Relaxed structures from a DFT study of N2H4 adsorbed on TiN(111), with a full layer of NH in the places of the next N

They can include metastable forms and reference structures, such as a clean host or a free molecule. Learned potentials proposed many of the starting structures, and made any amorphous part.

A slab (H16N50O12Ti48), relaxed in r2SCAN+rVV10 with the first 48 atoms held:
126
Lattice="10.3475 0 0 -5.1737 8.9612 0 0 0 27" pbc="T T F"
O 1.725 0 5
O 6.898 0 5
O -0.862 1.494 5
O 4.311 1.494 5
O 1.725 2.987 5
O 6.898 2.987 5
O -0.862 4.481 5
O 4.311 4.481 5
O -3.449 5.974 5
O 1.725 5.974 5
O -0.862 7.468 5
O 4.311 7.468 5
Ti 3.449 0 5.95
Ti 8.623 0 5.95
Ti 0.862 1.494 5.95
Ti 6.036 1.494 5.95
Ti -1.725 2.987 5.95
Ti 3.449 2.987 5.95
Ti 0.862 4.481 5.95
Ti 6.036 4.481 5.95
Ti -1.725 5.974 5.95
Ti 3.449 5.974 5.95
Ti -4.311 7.468 5.95
Ti 0.862 7.468 5.95
N 0 0 7.17
N 5.174 0 7.17
N 2.587 1.494 7.17
N 7.761 1.494 7.17
N 0 2.987 7.17
N 5.174 2.987 7.17
N -2.587 4.481 7.17
N 2.587 4.481 7.17
N 0 5.974 7.17
N 5.174 5.974 7.17
N -2.587 7.468 7.17
N 2.587 7.468 7.17
Ti 1.725 0 8.389
Ti 6.898 0 8.389
Ti -0.862 1.494 8.389
Ti 4.311 1.494 8.389
Ti 1.725 2.987 8.389
Ti 6.898 2.987 8.389
Ti -0.862 4.481 8.389
Ti 4.311 4.481 8.389
Ti -3.449 5.974 8.389
Ti 1.725 5.974 8.389
Ti -0.862 7.468 8.389
Ti 4.311 7.468 8.389
N 3.45 0.002 9.61
N 8.623 -0.001 9.61
N 0.863 1.494 9.61
N 6.036 1.494 9.611
N -1.725 2.987 9.61
N 3.449 2.988 9.613
N 0.863 4.481 9.611
N 6.035 4.481 9.611
N -1.725 5.974 9.609
N 3.449 5.973 9.612
N -4.312 7.467 9.61
N 0.863 7.468 9.611
Ti 0.001 0.002 10.832
Ti 5.174 0.001 10.834
Ti 2.586 1.494 10.836
Ti 7.763 1.493 10.832
Ti -0.001 2.986 10.834
Ti 5.173 2.99 10.84
Ti -2.582 4.481 10.832
Ti 2.589 4.482 10.842
Ti -0.002 5.976 10.833
Ti 5.172 5.973 10.839
Ti -2.585 7.469 10.83
Ti 2.585 7.47 10.835
N 1.725 0.002 12.049
N 6.899 2.989 12.049
N -0.864 4.481 12.05
N -3.447 5.973 12.046
N 4.309 7.468 12.05
N 6.899 -0.001 12.05
N -0.862 1.494 12.052
N 4.31 1.494 12.052
N 1.726 2.985 12.053
N 4.311 4.481 12.064
N 1.727 5.976 12.052
N -0.862 7.468 12.051
Ti 3.454 0.002 13.285
Ti 8.629 0.003 13.284
Ti 0.864 1.501 13.287
Ti 6.041 1.489 13.274
Ti 3.455 2.99 13.302
Ti 8.618 2.992 13.285
Ti 0.856 4.483 13.269
Ti 6.034 4.488 13.291
Ti -1.728 5.978 13.284
Ti 3.46 5.978 13.304
Ti -4.306 7.478 13.265
Ti 0.866 7.465 13.284
N 0.003 -0.001 14.354
N 2.587 1.492 14.361
N 7.759 1.494 14.355
N 0 2.99 14.354
N 5.18 2.979 14.355
N 2.582 4.48 14.36
N 7.758 4.482 14.36
N 0.001 5.972 14.354
N 5.181 5.98 14.353
N -2.589 7.468 14.354
N 2.59 7.468 14.363
N 0.003 8.96 14.354
H 2.583 1.465 15.375
H 7.75 1.49 15.37
H 5.277 2.906 15.363
H -0.026 2.98 15.368
H 2.425 4.484 15.362
H 7.721 4.48 15.374
H -0.029 5.964 15.368
H 5.293 6.125 15.357
H -2.622 7.448 15.367
H 2.573 7.485 15.377
H 5.183 8.927 15.368
H -0.004 8.956 15.368
H 4.351 4.515 16.123
N 4.514 4.534 17.127
N 4.912 5.873 17.454
H 3.641 4.286 17.585
H 4.113 6.478 17.623
H 5.457 5.835 18.305

A slab (H16N50O12Ti48), relaxed in r2SCAN+rVV10 with the first 48 atoms held:
126
Lattice="10.3475 0 0 -5.1737 8.9612 0 0 0 27" pbc="T T F"
O 1.725 0 5
O 6.898 0 5
O -0.862 1.494 5
O 4.311 1.494 5
O 1.725 2.987 5
O 6.898 2.987 5
O -0.862 4.481 5
O 4.311 4.481 5
O -3.449 5.974 5
O 1.725 5.974 5
O -0.862 7.468 5
O 4.311 7.468 5
Ti 3.449 0 5.95
Ti 8.623 0 5.95
Ti 0.862 1.494 5.95
Ti 6.036 1.494 5.95
Ti -1.725 2.987 5.95
Ti 3.449 2.987 5.95
Ti 0.862 4.481 5.95
Ti 6.036 4.481 5.95
Ti -1.725 5.974 5.95
Ti 3.449 5.974 5.95
Ti -4.311 7.468 5.95
Ti 0.862 7.468 5.95
N 0 0 7.17
N 5.174 0 7.17
N 2.587 1.494 7.17
N 7.761 1.494 7.17
N 0 2.987 7.17
N 5.174 2.987 7.17
N -2.587 4.481 7.17
N 2.587 4.481 7.17
N 0 5.974 7.17
N 5.174 5.974 7.17
N -2.587 7.468 7.17
N 2.587 7.468 7.17
Ti 1.725 0 8.389
Ti 6.898 0 8.389
Ti -0.862 1.494 8.389
Ti 4.311 1.494 8.389
Ti 1.725 2.987 8.389
Ti 6.898 2.987 8.389
Ti -0.862 4.481 8.389
Ti 4.311 4.481 8.389
Ti -3.449 5.974 8.389
Ti 1.725 5.974 8.389
Ti -0.862 7.468 8.389
Ti 4.311 7.468 8.389
N 3.449 0.001 9.611
N 8.624 0 9.611
N 0.863 1.493 9.612
N 6.036 1.494 9.611
N -1.724 2.987 9.61
N 3.449 2.987 9.612
N 0.862 4.48 9.61
N 6.036 4.481 9.609
N -1.725 5.975 9.61
N 3.449 5.975 9.61
N -4.311 7.469 9.611
N 0.862 7.469 9.61
Ti 0.003 0.001 10.84
Ti 5.176 0.002 10.835
Ti 2.587 1.493 10.842
Ti 7.762 1.494 10.834
Ti 0 2.989 10.836
Ti 5.176 2.99 10.833
Ti -2.586 4.479 10.83
Ti 2.587 4.483 10.835
Ti 0.001 5.975 10.832
Ti 5.172 5.972 10.833
Ti -2.587 7.471 10.838
Ti 2.584 7.468 10.832
N -0.862 4.48 12.048
N 6.896 5.974 12.046
N -0.861 7.471 12.049
N 4.312 7.467 12.049
N 1.725 0.001 12.064
N 6.897 0 12.05
N -0.861 1.496 12.053
N 4.312 1.491 12.053
N 1.722 2.987 12.053
N 6.898 2.988 12.051
N 4.313 4.483 12.05
N 1.725 5.975 12.052
Ti 8.617 0.006 13.274
Ti 0.861 1.495 13.301
Ti 6.032 1.498 13.284
Ti -1.726 2.989 13.285
Ti 3.455 2.999 13.27
Ti 0.868 4.482 13.287
Ti 6.041 4.488 13.284
Ti -1.719 5.972 13.265
Ti 3.455 5.983 13.285
Ti -4.304 7.474 13.292
Ti 0.862 7.467 13.284
Ti -1.727 8.958 13.303
N 10.337 0 14.356
N 2.59 1.5 14.36
N 7.758 1.494 14.354
N -0.001 2.989 14.362
N 5.172 2.989 14.354
N -2.585 4.485 14.353
N 2.589 4.481 14.354
N -0.002 5.974 14.354
N 5.176 5.977 14.359
N -2.586 7.46 14.352
N 2.588 7.471 14.355
N -0.001 8.96 14.363
H 7.758 1.482 15.368
H 2.668 1.611 15.365
H -0.024 2.989 15.376
H 5.18 2.999 15.369
H -2.586 4.504 15.368
H 2.592 4.489 15.369
H -0.036 5.965 15.368
H 5.194 5.993 15.374
H -2.514 7.274 15.353
H 2.588 7.461 15.369
H 0.021 8.945 15.377
H 5.054 8.899 15.363
H -3.437 8.886 16.125
N -3.497 8.733 17.13
N -2.535 7.718 17.45
H 1.9 0.651 17.589
H -1.611 8.107 17.617
H -2.838 7.263 18.302

A slab (H16N50O12Ti48), relaxed in r2SCAN+rVV10 with the first 48 atoms held:
126
Lattice="10.3475 0 0 -5.1737 8.9612 0 0 0 27" pbc="T T F"
O 1.725 0 5
O 6.898 0 5
O -0.862 1.494 5
O 4.311 1.494 5
O 1.725 2.987 5
O 6.898 2.987 5
O -0.862 4.481 5
O 4.311 4.481 5
O -3.449 5.974 5
O 1.725 5.974 5
O -0.862 7.468 5
O 4.311 7.468 5
Ti 3.449 0 5.95
Ti 8.623 0 5.95
Ti 0.862 1.494 5.95
Ti 6.036 1.494 5.95
Ti -1.725 2.987 5.95
Ti 3.449 2.987 5.95
Ti 0.862 4.481 5.95
Ti 6.036 4.481 5.95
Ti -1.725 5.974 5.95
Ti 3.449 5.974 5.95
Ti -4.311 7.468 5.95
Ti 0.862 7.468 5.95
N 0 0 7.17
N 5.174 0 7.17
N 2.587 1.494 7.17
N 7.761 1.494 7.17
N 0 2.987 7.17
N 5.174 2.987 7.17
N -2.587 4.481 7.17
N 2.587 4.481 7.17
N 0 5.974 7.17
N 5.174 5.974 7.17
N -2.587 7.468 7.17
N 2.587 7.468 7.17
Ti 1.725 0 8.389
Ti 6.898 0 8.389
Ti -0.862 1.494 8.389
Ti 4.311 1.494 8.389
Ti 1.725 2.987 8.389
Ti 6.898 2.987 8.389
Ti -0.862 4.481 8.389
Ti 4.311 4.481 8.389
Ti -3.449 5.974 8.389
Ti 1.725 5.974 8.389
Ti -0.862 7.468 8.389
Ti 4.311 7.468 8.389
N 3.45 0 9.612
N 8.622 0.001 9.61
N 0.863 1.494 9.61
N 6.035 1.494 9.612
N -1.726 2.987 9.61
N 3.45 2.987 9.611
N 0.863 4.481 9.609
N 6.036 4.48 9.611
N -1.724 5.975 9.611
N 3.45 5.975 9.61
N -4.31 7.469 9.61
N 0.862 7.469 9.611
Ti -0.001 0 10.831
Ti 5.173 0.002 10.842
Ti 2.59 1.493 10.838
Ti 7.763 1.494 10.836
Ti -0.001 2.99 10.83
Ti 5.173 2.986 10.841
Ti -2.587 4.482 10.835
Ti 2.586 4.486 10.832
Ti 0.001 5.972 10.833
Ti 5.175 5.977 10.832
Ti -2.586 7.466 10.836
Ti 2.589 7.469 10.834
N -0.863 1.494 12.049
N 1.725 2.99 12.045
N 4.31 4.481 12.049
N 1.726 5.973 12.05
N -3.448 8.959 12.05
N 6.9 0.003 12.053
N 4.312 1.493 12.064
N 6.899 2.986 12.053
N -0.862 4.481 12.051
N -3.448 5.976 12.051
N -0.865 7.469 12.052
N 4.311 7.468 12.052
Ti 3.447 0.013 13.306
Ti 8.621 0.001 13.287
Ti 0.857 1.497 13.265
Ti 6.038 1.502 13.301
Ti -1.722 2.994 13.284
Ti 3.451 2.986 13.289
Ti 0.866 4.48 13.285
Ti 6.044 4.491 13.275
Ti -1.718 5.983 13.284
Ti 3.453 5.971 13.285
Ti -4.311 7.475 13.284
Ti 0.869 7.465 13.269
N 0 0.004 14.353
N 2.579 1.498 14.352
N 7.763 1.495 14.362
N 0.003 2.986 14.354
N 5.179 2.998 14.355
N -2.585 4.485 14.354
N 2.588 4.478 14.359
N 0.003 5.977 14.354
N 5.175 5.974 14.355
N -2.587 7.471 14.363
N 2.585 7.467 14.354
N 0.004 8.958 14.361
H 0.009 0.018 15.368
H 2.383 1.526 15.353
H 7.773 1.495 15.376
H 0.021 2.957 15.368
H 5.174 3.102 15.365
H 2.592 4.436 15.373
H 7.753 4.47 15.369
H 0.009 5.946 15.368
H 5.166 5.958 15.37
H -2.609 7.441 15.377
H 2.591 7.44 15.368
H 0.068 8.81 15.362
H 4.24 1.487 16.12
N 4.142 1.637 17.122
N 2.774 1.352 17.449
H 2.624 0.364 17.634
H 4.775 0.996 17.593
H 2.545 1.863 18.292

A slab (H16N50O12Ti48), relaxed in rev-vdW-DF2 with the first 48 atoms held:
126
Lattice="10.362 0 0 -5.181 8.9737 0 0 0 27.0378" pbc="T T F"
O 1.727 0 5.007
O 6.908 0 5.007
O -0.863 1.496 5.007
O 4.317 1.496 5.007
O 1.727 2.991 5.007
O 6.908 2.991 5.007
O -0.863 4.487 5.007
O 4.317 4.487 5.007
O -3.454 5.982 5.007
O 1.727 5.982 5.007
O -0.863 7.479 5.007
O 4.317 7.479 5.007
Ti 3.454 0 5.958
Ti 8.635 0 5.958
Ti 0.863 1.496 5.958
Ti 6.045 1.496 5.958
Ti -1.727 2.991 5.958
Ti 3.454 2.991 5.958
Ti 0.863 4.487 5.958
Ti 6.045 4.487 5.958
Ti -1.727 5.982 5.958
Ti 3.454 5.982 5.958
Ti -4.317 7.479 5.958
Ti 0.863 7.479 5.958
N 0 0 7.18
N 5.181 0 7.18
N 2.591 1.496 7.18
N 7.772 1.496 7.18
N 0 2.991 7.18
N 5.181 2.991 7.18
N -2.591 4.487 7.18
N 2.591 4.487 7.18
N 0 5.982 7.18
N 5.181 5.982 7.18
N -2.591 7.479 7.18
N 2.591 7.479 7.18
Ti 1.727 0 8.401
Ti 6.908 0 8.401
Ti -0.863 1.496 8.401
Ti 4.317 1.496 8.401
Ti 1.727 2.991 8.401
Ti 6.908 2.991 8.401
Ti -0.863 4.487 8.401
Ti 4.317 4.487 8.401
Ti -3.454 5.982 8.401
Ti 1.727 5.982 8.401
Ti -0.863 7.479 8.401
Ti 4.317 7.479 8.401
N 3.455 0.001 9.625
N 8.634 0.001 9.623
N 0.864 1.496 9.623
N 6.043 1.496 9.625
N -1.728 2.991 9.623
N 3.455 2.991 9.624
N 0.864 4.487 9.622
N 6.044 4.487 9.624
N -1.727 5.983 9.623
N 3.454 5.983 9.623
N -4.316 7.479 9.623
N 0.864 7.479 9.624
Ti -0.001 0.001 10.848
Ti -0.001 2.994 10.846
Ti 2.59 4.492 10.848
Ti 0.001 5.981 10.848
Ti 5.183 5.986 10.848
Ti 2.593 7.48 10.849
Ti 5.181 0.003 10.857
Ti 2.594 1.496 10.854
Ti 7.773 1.496 10.852
Ti 5.181 2.991 10.856
Ti -2.59 4.489 10.85
Ti -2.59 7.477 10.852
N 6.909 0.003 12.069
N -0.865 1.496 12.065
N 4.318 1.495 12.08
N 1.728 2.994 12.062
N 6.909 2.99 12.069
N -0.863 4.488 12.067
N 4.316 4.488 12.065
N -3.453 5.985 12.066
N 1.728 5.981 12.066
N -0.866 7.48 12.068
N 4.317 7.479 12.068
N -3.453 8.972 12.066
Ti 3.451 0.011 13.32
Ti 8.633 0 13.301
Ti 0.858 1.498 13.282
Ti 6.045 1.503 13.319
Ti -1.726 2.997 13.299
Ti 3.454 2.989 13.305
Ti 0.867 4.485 13.299
Ti 6.052 4.497 13.289
Ti -1.721 5.989 13.299
Ti 3.458 5.979 13.299
Ti -4.317 7.485 13.299
Ti 0.871 7.473 13.283
N 0 0.003 14.379
N 2.582 1.5 14.377
N 7.773 1.497 14.388
N 0.002 2.99 14.379
N 5.185 3.002 14.381
N -2.589 4.491 14.38
N 2.592 4.484 14.385
N 0.003 5.985 14.38
N 5.182 5.982 14.381
N -2.591 7.481 14.389
N 2.589 7.477 14.38
N 0.003 8.97 14.386
H 0.007 0.016 15.403
H 2.406 1.523 15.392
H 7.786 1.498 15.412
H 0.017 2.966 15.403
H 5.18 3.112 15.4
H 2.595 4.451 15.409
H 7.764 4.479 15.404
H 0.01 5.957 15.403
H 5.176 5.971 15.405
H -2.611 7.45 15.412
H 2.595 7.453 15.404
H 0.069 8.813 15.396
H 4.312 1.467 16.204
N 4.171 1.628 17.209
N 2.79 1.338 17.487
H 2.63 0.344 17.684
H 4.801 0.999 17.719
H 2.516 1.869 18.314

A slab (H16N50O12Ti48), relaxed in vdW-DF2 with the first 48 atoms held:
126
Lattice="10.6041 0 0 -5.3021 9.1834 0 0 0 27.6696" pbc="T T F"
O 1.768 0 5.124
O 7.069 0 5.124
O -0.883 1.531 5.124
O 4.418 1.531 5.124
O 1.768 3.061 5.124
O 7.069 3.061 5.124
O -0.883 4.592 5.124
O 4.418 4.592 5.124
O -3.535 6.122 5.124
O 1.768 6.122 5.124
O -0.883 7.653 5.124
O 4.418 7.653 5.124
Ti 3.534 0 6.098
Ti 8.837 0 6.098
Ti 0.883 1.531 6.098
Ti 6.186 1.531 6.098
Ti -1.768 3.061 6.098
Ti 3.534 3.061 6.098
Ti 0.883 4.592 6.098
Ti 6.186 4.592 6.098
Ti -1.768 6.122 6.098
Ti 3.534 6.122 6.098
Ti -4.418 7.653 6.098
Ti 0.883 7.653 6.098
N 0 0 7.348
N 5.302 0 7.348
N 2.651 1.531 7.348
N 7.953 1.531 7.348
N 0 3.061 7.348
N 5.302 3.061 7.348
N -2.651 4.592 7.348
N 2.651 4.592 7.348
N 0 6.122 7.348
N 5.302 6.122 7.348
N -2.651 7.653 7.348
N 2.651 7.653 7.348
Ti 1.768 0 8.597
Ti 7.069 0 8.597
Ti -0.883 1.531 8.597
Ti 4.418 1.531 8.597
Ti 1.768 3.061 8.597
Ti 7.069 3.061 8.597
Ti -0.883 4.592 8.597
Ti 4.418 4.592 8.597
Ti -3.535 6.122 8.597
Ti 1.768 6.122 8.597
Ti -0.883 7.653 8.597
Ti 4.418 7.653 8.597
N 3.535 0.001 9.848
N 8.836 0.001 9.847
N 0.884 1.531 9.847
N 6.185 1.531 9.849
N -1.768 3.061 9.847
N 3.535 3.061 9.848
N 0.884 4.592 9.846
N 6.186 4.591 9.848
N -1.767 6.123 9.847
N 3.535 6.123 9.847
N -4.417 7.654 9.847
N 0.884 7.654 9.848
Ti -0.001 0.001 11.1
Ti 5.302 0.003 11.109
Ti 2.654 1.531 11.106
Ti 7.954 1.531 11.105
Ti -0.001 3.064 11.099
Ti 5.302 3.061 11.108
Ti -2.65 4.593 11.102
Ti 2.65 4.597 11.101
Ti 0 6.121 11.1
Ti 5.303 6.126 11.099
Ti -2.65 7.651 11.104
Ti 2.654 7.654 11.102
N 7.071 0.002 12.347
N -0.884 1.531 12.344
N 1.767 3.063 12.342
N 7.07 3.06 12.348
N -0.883 4.592 12.346
N 4.417 4.592 12.344
N -3.534 6.123 12.345
N 1.768 6.121 12.344
N -0.886 7.653 12.346
N 4.418 7.653 12.346
N -3.534 9.182 12.344
N 4.419 1.53 12.356
Ti 3.533 0.01 13.63
Ti 8.835 0.001 13.617
Ti 0.879 1.533 13.601
Ti 6.186 1.537 13.631
Ti -1.767 3.067 13.615
Ti 3.535 3.058 13.621
Ti 0.887 4.59 13.615
Ti 6.193 4.601 13.603
Ti -1.761 6.129 13.615
Ti 3.539 6.12 13.616
Ti 0.89 7.649 13.598
Ti -4.418 7.659 13.614
N 0 0.002 14.693
N 2.643 1.533 14.688
N 7.954 1.531 14.701
N 0.001 3.06 14.692
N 5.304 3.069 14.697
N -2.651 4.595 14.693
N 2.652 4.589 14.698
N 0.002 6.123 14.693
N 5.303 6.122 14.694
N -2.651 7.655 14.7
N 2.65 7.651 14.693
N 0.002 9.178 14.698
H 0.009 0.013 15.712
H 2.528 1.542 15.704
H 7.969 1.533 15.72
H 0.015 3.042 15.712
H 5.311 3.166 15.711
H 2.653 4.569 15.717
H 7.946 4.588 15.713
H 0.008 6.108 15.713
H 5.3 6.113 15.713
H -2.668 7.636 15.72
H 2.651 7.637 15.712
H 0.044 9.069 15.71
H 4.514 1.521 16.753
N 4.322 1.625 17.747
N 2.91 1.266 17.93
H 2.796 0.261 18.07
H 4.931 0.972 18.244
H 2.595 1.73 18.777
